Relaxed structures: P4/mmm TiAlN2(001) [rock salt (100)] on P-3m1 PdTe2(0001)

5 cells of TiAlN2(001) on 3 of PdTe2(0001), with [110] along [11-20]; the film is strained by +1.9% and −1.9% in the plane and +0.3% along its normal. The learned potential PET-MAD placed the film on the substrate, for up to three pairs of terminations. DFT then relaxed up to 6 Å on each side of the interface, with the rest of the substrate held and the rest of the film rigid, and the same atoms of each slab alone.

The interface (15 Al, 30 N, 9 Pd, 18 Te and 15 Ti atoms), relaxed in r2SCAN+rVV10:
87
Lattice="4.0557 0 0 -2.0278 10.537 0 0 0 40.32" pbc="T T F"
Te 2.026 1.171 6.996
Te -0.002 4.683 6.996
Te 2.026 8.195 6.996
Pd 4.054 -0.001 8.364
Pd 2.026 3.511 8.364
Pd -0.002 7.024 8.364
Te -0.003 2.341 9.707
Te 2.025 5.853 9.707
Te -0.003 9.366 9.707
Te 2.028 1.171 12.169
Te 0 4.683 12.169
Te 2.028 8.195 12.169
Pd 0 0 13.537
Pd 2.028 3.512 13.537
Pd 0 7.025 13.537
Te 0 2.342 14.904
Te 2.028 5.854 14.904
Te 0 9.366 14.904
Te 2.126 1.135 17.161
Te 0.042 4.646 17.181
Te 2.051 8.173 17.413
Pd 0.013 0.016 18.593
Pd 2.078 3.471 18.552
Pd 0.04 6.981 18.799
Te 0.062 2.335 19.965
Te 2.097 5.687 20.038
Te -0.278 9.479 20.267
Ti 2.302 0.639 22.745
Ti 0.266 2.748 22.723
Ti 2.304 4.891 22.748
Ti -1.728 9.091 22.788
N 0.266 0.647 22.926
N 2.288 2.772 22.883
N 0.271 4.87 22.902
Ti 0.284 6.986 22.853
N 2.321 7.012 22.953
N 0.322 9.068 23.054
Al 0.28 0.672 24.899
N 2.305 0.679 24.932
N 0.274 2.767 24.933
Al 2.303 2.766 24.872
Al 0.279 4.847 24.888
N 2.306 4.87 24.935
N 0.29 6.952 24.944
Al 2.316 6.978 24.926
N -1.729 9.096 24.97
Al 0.294 9.112 24.961
N 0.284 0.664 27.047
Ti 2.312 0.671 27.027
Ti 0.28 2.769 27.02
N 2.309 2.768 27.047
N 0.282 4.868 27.047
Ti 2.31 4.867 27.017
Ti 0.285 6.97 27.019
N 2.313 6.978 27.046
Ti -1.738 9.092 27.03
N 0.288 9.09 27.047
Al 0.284 0.659 29.125
N 2.312 0.659 29.125
N 0.284 2.766 29.125
Al 2.312 2.766 29.125
Al 0.284 4.874 29.125
N 2.312 4.874 29.125
N 0.284 6.981 29.125
Al 2.312 6.981 29.125
N -1.744 9.088 29.125
Al 0.284 9.088 29.125
N 0.284 0.658 31.204
Ti 2.312 0.657 31.21
Ti 0.284 2.765 31.21
N 2.312 2.766 31.204
N 0.284 4.873 31.204
Ti 2.312 4.872 31.21
Ti 0.284 6.979 31.21
N 2.312 6.98 31.204
Ti -1.744 9.087 31.21
N 0.284 9.088 31.204
Al 0.284 0.661 33.282
Al 2.312 2.768 33.282
Al 0.284 4.875 33.282
Al 2.312 6.983 33.282
Al 0.284 9.09 33.282
N 2.308 0.658 33.37
N 0.281 2.766 33.37
N 2.308 4.873 33.37
N 0.28 6.98 33.37
N -1.747 9.088 33.37

The strained slab of P4/mmm TiAlN2(001) [rock salt (100)] alone (15 Al, 30 N and 15 Ti atoms), relaxed in r2SCAN+rVV10:
60
Lattice="4.0557 0 0 -2.0278 10.537 0 0 0 24" pbc="T T F"
N 0.286 0.665 6.726
N 2.314 2.772 6.726
N 0.286 4.879 6.726
N 2.314 6.987 6.726
N 0.286 9.094 6.726
Ti 2.314 0.664 6.772
Ti 0.286 2.772 6.772
Ti 2.314 4.879 6.772
Ti 0.286 6.987 6.772
Ti -1.742 9.094 6.772
Al 0.286 0.665 8.811
N 2.314 0.664 8.798
N 0.286 2.772 8.798
Al 2.314 2.772 8.811
Al 0.286 4.879 8.811
N 2.314 4.879 8.798
N 0.286 6.987 8.798
Al 2.314 6.987 8.811
N -1.742 9.094 8.798
Al 0.286 9.094 8.811
N 0.286 0.665 10.892
Ti 2.314 0.665 10.898
Ti 0.286 2.772 10.898
N 2.314 2.772 10.892
N 0.286 4.879 10.892
Ti 2.314 4.879 10.898
Ti 0.286 6.987 10.898
N 2.314 6.987 10.892
Ti -1.742 9.094 10.898
N 0.286 9.094 10.892
Al 0.286 0.664 12.988
N 2.314 0.664 12.988
N 0.286 2.772 12.988
Al 2.314 2.772 12.988
Al 0.286 4.879 12.988
N 2.314 4.879 12.988
N 0.286 6.987 12.988
Al 2.314 6.987 12.988
N -1.742 9.094 12.988
Al 0.286 9.094 12.988
N 0.286 0.664 15.066
Ti 2.314 0.663 15.072
Ti 0.286 2.77 15.072
N 2.314 2.771 15.066
N 0.286 4.879 15.066
Ti 2.314 4.878 15.072
Ti 0.286 6.985 15.072
N 2.314 6.986 15.066
Ti -1.742 9.092 15.072
N 0.286 9.093 15.066
Al 0.286 0.666 17.145
Al 2.314 2.774 17.145
Al 0.286 4.881 17.145
Al 2.314 6.989 17.145
Al 0.286 9.096 17.145
N 2.31 0.664 17.232
N 0.282 2.771 17.232
N 2.31 4.879 17.232
N 0.282 6.986 17.232
N -1.746 9.093 17.232

The interface (15 Al, 30 N, 9 Pd, 18 Te and 15 Ti atoms), relaxed in r2SCAN+rVV10:
87
Lattice="4.0557 0 0 -2.0278 10.537 0 0 0 40.32" pbc="T T F"
Te 2.026 1.171 7.004
Te -0.002 4.683 7.004
Te 2.026 8.195 7.004
Pd 4.054 -0.001 8.373
Pd 2.026 3.511 8.373
Pd -0.002 7.024 8.373
Te -0.003 2.341 9.715
Te 2.025 5.853 9.715
Te -0.003 9.366 9.715
Te 2.028 1.171 12.178
Te 0 4.683 12.178
Te 2.028 8.195 12.178
Pd 0 0 13.545
Pd 2.028 3.512 13.545
Pd 0 7.025 13.545
Te 0 2.342 14.912
Te 2.028 5.854 14.912
Te 0 9.366 14.912
Te 2.029 1.098 17.167
Te 2.016 8.112 17.175
Te -0.005 4.569 17.398
Pd 2.027 10.464 18.544
Pd -0.011 7.026 18.601
Pd 2.026 3.382 18.809
Te -0.003 9.363 19.929
Te -0.003 2.089 20.049
Te 2.014 6.097 20.084
Al 2.024 7.265 22.61
Al -0.003 1.114 22.677
Al -0.003 9.463 22.701
N 2.025 1.117 22.937
N -0.003 7.267 22.936
N 2.025 9.472 22.887
N -0.001 3.214 23.026
Al 2.027 3.167 23.032
Al -0.001 5.219 23.043
N 2.027 5.172 23.048
Ti 2.026 9.459 24.935
Ti 2.027 1.008 24.992
Ti -0.002 7.379 24.983
N -0.002 9.461 25.035
N -0.001 1.021 25.097
Ti -0.001 3.102 25.079
N 2.027 3.131 25.117
N -0.001 5.256 25.12
Ti 2.026 5.287 25.079
N 2.026 7.367 25.118
Al -0.001 0.998 27.144
Al 2.026 7.39 27.145
Al -0.001 9.461 27.131
N 2.026 1.018 27.168
N -0.001 3.136 27.185
Al 2.027 3.123 27.159
N 2.027 5.247 27.188
Al -0.001 5.267 27.16
N -0.001 7.369 27.17
N 2.026 9.465 27.157
N -0.001 1.032 29.265
Ti 2.027 1.032 29.265
Ti -0.001 3.14 29.265
N 2.027 3.14 29.265
N -0.001 5.247 29.265
Ti 2.027 5.247 29.265
Ti -0.001 7.355 29.265
N 2.027 7.355 29.265
N -0.001 9.462 29.265
Ti 2.027 9.462 29.265
Al -0.001 1.033 31.345
N 2.026 1.033 31.344
N -0.002 3.141 31.344
Al 2.027 3.141 31.345
Al -0.001 5.248 31.345
N 2.026 5.248 31.344
N -0.002 7.355 31.344
Al 2.027 7.355 31.345
Al -0.001 9.463 31.345
N 2.026 9.463 31.344
N -0.002 1.032 33.401
Ti 2.025 1.031 33.352
Ti -0.003 3.139 33.352
N 2.026 3.14 33.401
N -0.002 5.247 33.401
Ti 2.025 5.246 33.352
Ti -0.003 7.354 33.352
N 2.026 7.355 33.401
N -0.002 9.462 33.401
Ti 2.025 9.461 33.352

The strained slab of P4/mmm TiAlN2(001) [rock salt (100)] alone (15 Al, 30 N and 15 Ti atoms), relaxed in r2SCAN+rVV10:
60
Lattice="4.0557 0 0 -2.0278 10.537 0 0 0 24" pbc="T T F"
N 2.032 1.027 6.733
N 0.004 3.135 6.733
N 2.032 5.242 6.733
N 0.004 7.349 6.733
N 2.032 9.457 6.733
Al 0.004 1.027 6.842
Al 2.032 3.135 6.842
Al 0.004 5.242 6.842
Al 2.032 7.349 6.842
Al 0.004 9.457 6.842
N 0.004 1.027 8.894
Ti 2.032 1.027 8.896
Ti 0.004 3.135 8.896
N 2.032 3.135 8.894
N 0.004 5.242 8.894
Ti 2.032 5.242 8.896
Ti 0.004 7.349 8.896
N 2.032 7.349 8.894
N 0.004 9.457 8.894
Ti 2.032 9.457 8.896
Al 0.004 1.027 10.993
N 2.032 1.027 11
N 0.004 3.135 11
Al 2.032 3.135 10.993
Al 0.004 5.242 10.993
N 2.032 5.242 11
N 0.004 7.349 11
Al 2.032 7.349 10.993
Al 0.004 9.457 10.993
N 2.032 9.457 11
N 0.004 1.027 13.093
Ti 2.032 1.027 13.093
Ti 0.004 3.135 13.093
N 2.032 3.135 13.093
N 0.004 5.242 13.093
Ti 2.032 5.242 13.093
Ti 0.004 7.349 13.093
N 2.032 7.349 13.093
N 0.004 9.457 13.093
Ti 2.032 9.457 13.093
Al 0.004 1.028 15.174
N 2.031 1.028 15.172
N 0.003 3.135 15.172
Al 2.032 3.135 15.174
Al 0.004 5.243 15.174
N 2.031 5.243 15.172
N 0.003 7.35 15.172
Al 2.032 7.35 15.174
Al 0.004 9.457 15.174
N 2.031 9.457 15.172
N 0.004 1.027 17.23
Ti 2.031 1.026 17.18
Ti 0.003 3.133 17.18
N 2.032 3.135 17.23
N 0.004 5.242 17.23
Ti 2.031 5.241 17.18
Ti 0.003 7.348 17.18
N 2.032 7.349 17.23
N 0.004 9.457 17.23
Ti 2.031 9.456 17.18
